Relaxed structures: Ta2InSe2S2

One point defect at a time was put into Ta2InSe2S2: Se vacancy; Se-on-In antisite. The perfect cell has 35 atoms. Its lattice was held, and the atoms relaxed.

Ta2InSe2S2 (Cm), relaxed in r2SCAN:
{"group": "Cm", "cell": {"a": 6.809, "b": 16.055, "c": 3.424, "beta": 120.19}, "sites": [["In", "2a", 0.4978, 0.5, 0.9988], ["S", "4b", 0.3639, 0.3418, 0.3637], ["Se", "4b", 0.3646, 0.1428, 0.3645], ["Ta", "4b", 0.0305, 0.2511, 0.0304]]}

Ta2InSe2S2 (Cm), relaxed in PBEsol:
{"group": "Cm", "cell": {"a": 6.723, "b": 15.782, "c": 3.381, "beta": 120.19}, "sites": [["In", "2a", 0.4957, 0.5, 0.9967], ["S", "4b", 0.364, 0.3441, 0.3639], ["Se", "4b", 0.3652, 0.1407, 0.365], ["Ta", "4b", 0.0308, 0.251, 0.0306]]}

A neutral Se vacancy in Ta2InSe2S2 (Cm), 35-atom cell, relaxed in r2SCAN:
34
Lattice="-6.8474 0 5.8852 5.1355 8.0275 2.9426 -5.1355 8.0275 -2.9426" pbc="T T T"
Ta -3.416 4.023 -0.171
Ta -3.449 11.994 -0.14
In 0.01 0.257 0.077
Se -5.142 5.723 0.802
Se -1.708 5.741 0.801
Se -5.267 10.303 0.76
Se -1.722 10.271 0.782
S -1.717 13.48 0.783
S -1.737 2.564 0.863
Ta -5.175 12.04 2.716
Ta -1.689 12.016 2.727
Ta -5.012 4.053 2.811
Ta -1.83 4.062 2.816
In -8.567 7.715 2.927
In -1.675 7.983 2.979
In 1.719 8.054 2.96
In -5.182 8.207 2.978
Se -6.725 2.286 3.728
S -6.824 5.48 3.72
S -0.025 5.488 3.723
S -3.427 5.657 3.748
S -3.426 10.549 3.736
S -6.905 10.579 3.69
Se -3.419 13.689 3.723
S 0.051 10.569 3.819
Ta -3.421 4.087 5.592
Ta -6.839 4.039 5.679
Ta -6.838 11.992 5.728
Ta -3.414 11.979 5.731
S -5.101 2.57 6.644
Se -5.125 5.714 6.707
Se -1.722 5.715 6.698
Se -5.122 10.278 6.686
S -5.129 13.489 6.68

A neutral Se vacancy in Ta2InSe2S2 (Cm), 35-atom cell, relaxed in PBEsol:
34
Lattice="-6.7614 0 5.8111 5.071 7.8908 2.9055 -5.071 7.8908 -2.9055" pbc="T T T"
Ta -3.368 3.961 -0.161
Ta -3.4 11.789 -0.17
In -0.014 0.093 0.05
S -1.71 2.472 0.84
Se -5.074 5.671 0.792
Se -1.683 5.683 0.794
Se -5.179 10.098 0.761
Se -1.697 10.079 0.786
S -1.698 13.283 0.783
Ta -1.748 3.986 2.744
Ta -5.103 11.836 2.705
Ta -1.675 11.821 2.72
Ta -5.012 3.98 2.751
In -8.455 7.75 2.868
In -5.078 7.946 2.926
In 1.691 7.908 2.919
In -1.669 7.903 2.956
S -6.81 10.356 3.647
Se -6.664 2.217 3.687
S -6.744 5.433 3.69
S -0.01 5.424 3.682
S -3.383 5.506 3.698
S -3.387 10.339 3.693
Se -3.379 13.512 3.675
S 0.045 10.353 3.76
Ta -6.752 3.961 5.626
Ta -3.384 4.023 5.592
Ta -6.76 11.796 5.636
Ta -3.364 11.799 5.645
S -5.04 2.471 6.556
Se -5.068 5.663 6.618
Se -1.696 5.668 6.61
Se -5.057 10.096 6.6
S -5.069 13.302 6.595

A neutral Se-on-In antisite in Ta2InSe2S2 (Cm), 35-atom cell, relaxed in r2SCAN:
35
Lattice="-6.8474 0 5.8852 5.1355 8.0275 2.9426 -5.1355 8.0275 -2.9426" pbc="T T T"
Ta -3.415 4.064 -0.112
Ta -3.415 11.991 -0.112
S -1.692 2.574 0.822
Se -5.15 5.778 0.813
Se -5.15 10.277 0.813
S -1.692 13.481 0.822
Se -1.726 5.795 0.872
Se -1.726 10.26 0.872
In -9.345 8.028 2.722
Ta -1.702 4.006 2.794
Ta -5.078 4.081 2.776
Ta -5.078 11.974 2.776
Ta -1.702 12.049 2.794
In 2.288 8.028 2.918
In -5.294 8.028 3.112
Se -3.436 2.308 3.738
In -1.548 8.028 3.704
Se -3.436 13.747 3.738
Se -6.827 2.514 3.81
S -6.862 5.537 3.775
S -3.38 5.525 3.814
S 0.017 5.461 3.801
S -6.862 10.518 3.775
S -3.38 10.53 3.814
S 0.017 10.594 3.801
Se -6.827 13.541 3.81
Ta -3.468 3.986 5.717
Ta -3.468 12.069 5.717
Ta -6.851 4.121 5.813
Ta -6.851 11.934 5.813
S -5.177 2.544 6.719
S -5.177 13.511 6.719
Se -5.083 5.742 6.759
Se -1.674 8.028 6.845
Se -5.083 10.313 6.759

A neutral Se-on-In antisite in Ta2InSe2S2 (Cm), 35-atom cell, relaxed in PBEsol:
35
Lattice="-6.7614 0 5.8111 5.071 7.8908 2.9055 -5.071 7.8908 -2.9055" pbc="T T T"
Ta -3.363 4.004 -0.114
Ta -3.363 11.778 -0.114
S -1.669 2.497 0.814
Se -5.08 5.727 0.798
Se -5.08 10.055 0.798
S -1.669 13.284 0.814
Se -1.704 5.741 0.879
Se -1.704 10.041 0.879
In -9.254 7.891 2.644
Ta -5.016 4.03 2.74
Ta -5.016 11.751 2.74
Ta -1.671 3.934 2.766
Ta -1.671 11.848 2.766
In 2.124 7.891 2.954
In -5.184 7.891 3.075
In -1.546 7.891 3.557
Se -3.397 2.238 3.685
S -6.781 5.496 3.73
S -6.781 10.285 3.73
Se -3.397 13.544 3.685
Se -6.735 2.471 3.763
S 0.029 5.394 3.759
S -3.326 5.464 3.775
S -3.326 10.317 3.775
S 0.029 10.388 3.759
Se -6.735 13.311 3.763
Ta -3.42 3.909 5.65
Ta -3.42 11.873 5.65
Ta -6.767 4.062 5.744
Ta -6.767 11.719 5.744
S -5.118 2.463 6.63
S -5.118 13.319 6.63
Se -5.009 5.679 6.683
Se -1.623 7.891 6.742
Se -5.009 10.103 6.683
